Relaxed surfaces of LaCaYO4 (Pnma)

Miller indices refer to the conventional cell with roughly a = 9.9 Å, b = 3.5 Å, c = 11.9 Å. A slab's termination, or an adsorbate's site, needn't be the most stable one. Unless it was free, the lattice is the bulk crystal's, which may come from another functional.

A (101) slab (8 Ca, 8 La, 32 O and 8 Y atoms), relaxed in r2SCAN with the first 28 atoms held:
56
Lattice="3.4099 0 0 0 15.6131 0 0 0 31.5248" pbc="T T F"
Y 2.557 14.099 12.21
O 0.852 3.544 12.537
La 0.852 10.822 12.7
O 2.557 8.842 12.75
O 2.557 0.647 13.077
Y 0.852 7.26 13.358
O 2.557 5.919 13.528
O 0.852 13.704 13.503
Ca 2.557 3.736 14.289
O 2.557 11.243 14.41
La 0.852 0.262 15.02
O 0.852 7.818 15.514
Ca 0.852 12.584 15.525
O 2.557 1.875 15.726
O 0.852 4.608 15.799
Ca 2.557 9.512 16
O 2.557 14.278 16.011
La 2.557 6.221 16.505
O 0.852 10.853 17.115
Ca 0.852 2.747 17.236
O 0.852 0.564 17.997
O 2.557 8.392 18.022
Y 2.557 14.836 18.167
O 0.852 5.836 18.447
La 2.557 11.275 18.825
O 0.852 13.254 18.774
O 2.557 2.939 18.988
Y 0.852 7.997 19.315
O 0.852 1.212 8.001
O 0.852 13.622 8.263
Ca 2.557 2.792 8.392
La 2.557 15.189 8.658
O 0.852 4.241 9.42
Ca 0.852 12.02 9.673
O 0.852 9.744 10.23
O 2.557 2.045 10.448
Y 2.557 8.385 10.575
O 0.852 14.879 10.824
La 2.557 4.667 11.013
O 0.852 6.934 11.023
O 2.557 12.02 11.279
Y 0.852 1.488 11.616
Y 2.557 4.995 19.909
O 0.852 10.076 20.246
La 0.852 1.816 20.512
O 2.557 15.162 20.502
O 2.557 7.217 20.7
Y 0.852 13.711 20.95
O 0.852 4.438 21.076
O 2.557 12.352 21.295
Ca 2.557 10.076 21.852
O 2.557 2.242 22.105
La 0.852 6.907 22.867
Ca 0.852 3.691 23.133
O 2.557 8.474 23.262
O 2.557 5.271 23.523

A (100) slab (8 Ca, 8 La, 32 O and 8 Y atoms), relaxed in r2SCAN:
56
Lattice="3.4099 0 0 0 11.9394 0 0 0 36.2483" pbc="T T F"
O 2.557 8.409 7.799
La 0.852 9.79 8.232
O 0.852 5.703 9.426
O 2.557 11.088 9.437
Y 2.557 7.043 9.579
Ca 2.557 1.285 10.051
O 0.852 8.54 10.249
O 2.557 3.267 10.983
Y 0.852 4.591 11.283
Ca 0.852 10.567 11.36
O 0.852 0.916 11.463
O 2.557 6.262 11.844
O 2.557 9.655 12.76
La 0.852 7.726 13.011
La 2.557 1.91 13.164
O 0.852 3.7 13.429
O 0.852 0.326 14.319
O 2.557 7.038 14.636
Ca 2.557 4.701 14.837
Y 2.557 10.621 14.815
O 0.852 9.511 15.557
O 2.557 2.537 15.706
Y 0.852 1.365 16.4
Ca 0.852 7.361 16.36
O 0.852 5.021 16.541
O 2.557 11.696 16.885
O 2.557 8.309 17.842
La 2.557 4.202 18.11
La 0.852 10.171 18.138
O 0.852 2.34 18.406
O 0.852 5.726 19.363
O 2.557 10.991 19.707
Y 2.557 7.335 19.848
Ca 2.557 1.391 19.888
O 0.852 8.507 20.542
O 2.557 3.541 20.691
Y 0.852 4.652 21.434
Ca 0.852 10.671 21.411
O 0.852 1.068 21.612
O 2.557 6.296 21.93
O 2.557 9.67 22.82
La 0.852 7.88 23.084
La 2.557 1.756 23.238
O 0.852 3.685 23.489
O 0.852 0.292 24.404
O 2.557 6.885 24.786
Ca 2.557 4.597 24.888
Y 2.557 10.561 24.965
O 0.852 9.237 25.266
O 2.557 2.57 26
Ca 0.852 7.255 26.197
Y 0.852 1.074 26.67
O 0.852 5.118 26.812
O 2.557 11.673 26.822
La 2.557 3.82 28.016
O 0.852 2.439 28.449

A (110) slab (16 Ca, 16 La, 64 O and 16 Y atoms), relaxed in r2SCAN:
112
Lattice="10.623 0 0 0 11.9394 0 0 0 28.7142" pbc="T T F"
O 8.187 2.196 8.067
La 3.223 1.884 8.215
O 5.068 3.086 8.489
O 4.199 6.367 8.522
Y 9.958 1.214 8.637
O 9.72 5.302 8.68
O 0.954 9.073 8.706
Ca 10.007 7.472 8.751
Y 6.12 7.252 9.034
O 1.402 0.489 9.111
Ca 6.407 1.293 9.115
O 6.239 11.034 9.232
La 8.112 4.065 9.417
O 2.352 3.493 9.501
La 2.639 7.738 9.587
O 8.067 8.097 9.604
Y 4.287 4.573 9.923
O 9.195 11.724 9.997
O 4.042 1.001 10.125
O 10.114 2.562 10.238
O 5.006 8.474 10.271
Y 0.573 10.509 10.297
Ca 4.315 10.691 10.285
Ca 0.471 4.672 10.506
O 6.222 5.703 10.537
O 0.59 6.958 10.674
La 7.515 10.122 10.778
O 7.131 2.268 11.114
O 2.388 9.678 11.217
La 2.006 1.78 11.308
O 3.234 6.223 11.525
O 8.888 4.928 11.72
Ca 8.994 7.255 11.747
Y 9.042 1.342 11.809
O 9.948 9.426 11.781
O 4.486 3.531 11.877
Ca 5.221 1.355 12.241
Y 5.173 7.3 12.213
O 5.324 10.95 12.263
O 0.391 0.298 12.391
O 1.293 3.687 12.649
La 6.899 4.157 12.707
La 1.509 7.775 12.764
O 7.097 8.22 12.791
O 8.041 11.687 13.13
O 3.072 1.037 13.31
Y 3.228 4.616 13.267
Ca 3.17 10.62 13.336
O 9.211 2.487 13.631
O 3.955 8.434 13.552
Y 9.988 10.571 13.658
Ca 10.024 4.645 13.789
O 10.124 7.001 13.843
O 5.173 5.729 13.927
La 6.381 10.146 14.177
O 6.091 2.305 14.291
O 1.248 9.634 14.423
La 0.958 1.793 14.537
O 2.166 6.21 14.787
O 7.838 4.938 14.871
Ca 7.939 7.294 14.925
Y 7.974 1.369 15.056
O 8.751 9.452 15.083
O 3.385 3.506 15.162
Ca 4.17 1.319 15.378
Y 4.111 7.323 15.447
O 4.267 10.903 15.404
O 9.921 0.252 15.584
O 0.242 3.72 15.923
La 5.83 4.164 15.95
La 0.44 7.782 16.008
O 6.046 8.253 16.065
O 6.948 11.641 16.323
O 2.015 0.989 16.452
Y 2.166 4.64 16.501
Ca 2.119 10.585 16.473
O 2.853 8.408 16.837
O 8.014 2.513 16.933
Y 8.92 10.597 16.905
Ca 8.968 4.684 16.968
O 9.074 7.012 16.994
O 4.106 5.716 17.19
La 5.333 10.16 17.407
O 4.951 2.261 17.497
O 0.208 9.672 17.601
La 10.447 1.818 17.936
O 6.75 4.982 18.04
O 1.117 6.236 18.177
Ca 6.869 7.267 18.208
Ca 3.024 1.248 18.429
Y 6.766 1.43 18.417
O 2.333 3.466 18.443
O 7.848 9.378 18.476
O 3.297 10.938 18.589
O 8.767 0.216 18.718
Y 3.052 7.366 18.791
O 9.896 3.843 19.11
La 4.7 4.201 19.127
O 4.987 8.446 19.213
La 9.851 7.874 19.298
O 1.1 0.905 19.482
Ca 0.932 10.646 19.6
O 5.938 11.45 19.603
Y 1.219 4.688 19.68
O 6.385 2.867 20.008
Ca 7.955 4.467 19.963
O 8.242 6.638 20.035
Y 8.004 10.725 20.077
O 3.14 5.572 20.192
O 2.271 8.854 20.225
La 4.116 10.056 20.499
O 9.775 9.744 20.647
